Relaxed structures: In0.25Ga0.75As0.625Sb0.375/In0.4375Al0.5625As on InP(001)

Each layer is strained to the substrate's lattice, and an alloy is one quasirandom cell.

A superlattice of the two layers (Al14As39Ga17In17Sb9), relaxed in r2SCAN:
96
Lattice="8.3226 0 0 0 8.3226 0 0 0 35.3175" pbc="T T T"
Ga 0.032 4.181 0.597
Ga 4.115 4.181 0.684
Ga 0.1 8.306 0.743
In 4.048 8.291 0.791
Sb 6.264 4.201 2.124
Sb 2.036 4.17 2.279
Sb 6.339 8.291 2.282
As 1.97 8.314 2.38
Ga 2.026 2.013 3.81
Ga 2.023 6.311 3.845
In 6.272 2.139 3.928
In 6.278 6.188 4.014
As 4.021 2.148 5.264
As 4.011 6.18 5.326
As 0.125 2.065 5.381
As 0.139 6.264 5.452
Ga 0.142 4.135 6.726
Ga 4.009 4.137 6.711
Ga 0.055 0.037 6.824
In 4.135 0.031 6.81
As 2.064 4.12 8.214
Sb 6.255 4.143 8.155
As 1.994 0.036 8.31
As 6.35 0.053 8.256
Ga 2.043 6.214 9.52
Ga 6.303 6.338 9.617
Ga 2.055 2.101 9.681
Ga 6.297 2.023 9.763
As 4.13 2.113 11.026
Sb 4.13 6.199 11.042
As 0.066 2.061 11.182
Sb 0.062 6.253 11.201
Ga 4.113 4.048 12.514
Ga 0.043 4.047 12.63
Ga 0.167 0.103 12.716
In 4.009 0.096 12.676
Sb 6.321 0.055 14.136
Sb 6.197 4.094 14.052
Sb 2.121 4.121 14.229
As 2.019 0.045 14.366
Ga 2.101 2.024 15.84
In 6.198 6.217 15.792
Ga 2.1 6.307 15.752
In 6.194 2.096 15.94
As 0.09 6.231 17.165
As 0.11 2.086 17.267
As 4.052 6.264 17.317
As 4.023 2.056 17.418
Al 4.107 4.188 18.705
In 0.034 4.192 18.781
In 0.005 8.287 18.768
Al 4.121 8.292 18.769
As 6.107 4.166 20.169
As 2.203 4.26 20.223
As 2.166 8.219 20.245
As 6.128 8.316 20.229
Al 6.181 2.102 21.575
Al 6.183 6.218 21.577
In 2.128 2.09 21.679
Al 2.125 6.226 21.656
As 8.296 6.138 22.898
As 8.184 2.179 23.007
As 4.178 6.238 23.042
As 4.299 2.079 23.152
Al 4.195 4.19 24.439
Al 8.274 4.192 24.422
Al 4.201 8.29 24.438
In 8.27 8.287 24.431
As 2.084 4.16 25.718
As 2.187 0.002 25.809
As 6.225 4.271 25.845
As 6.12 8.216 25.939
Al 6.192 6.221 27.349
In 2.152 2.106 27.358
In 6.186 2.104 27.353
In 2.151 6.218 27.354
As 8.218 6.245 28.692
As 0.002 2.074 28.819
As 4.293 6.216 28.923
As 4.177 2.097 29.047
In 8.268 4.201 30.303
Al 4.209 8.284 30.328
In 8.275 8.278 30.322
Al 4.218 4.192 30.37
As 2.156 4.284 31.692
As 2.181 8.197 31.702
As 6.173 4.162 31.897
As 6.14 8.318 31.877
In 2.106 2.086 33.112
Al 2.1 6.232 33.161
Al 6.228 2.07 33.251
Al 6.228 6.249 33.25
As 8.288 2.044 34.636
As 4.213 2.146 34.646
As 4.121 6.17 34.558
As 0.045 6.278 34.56
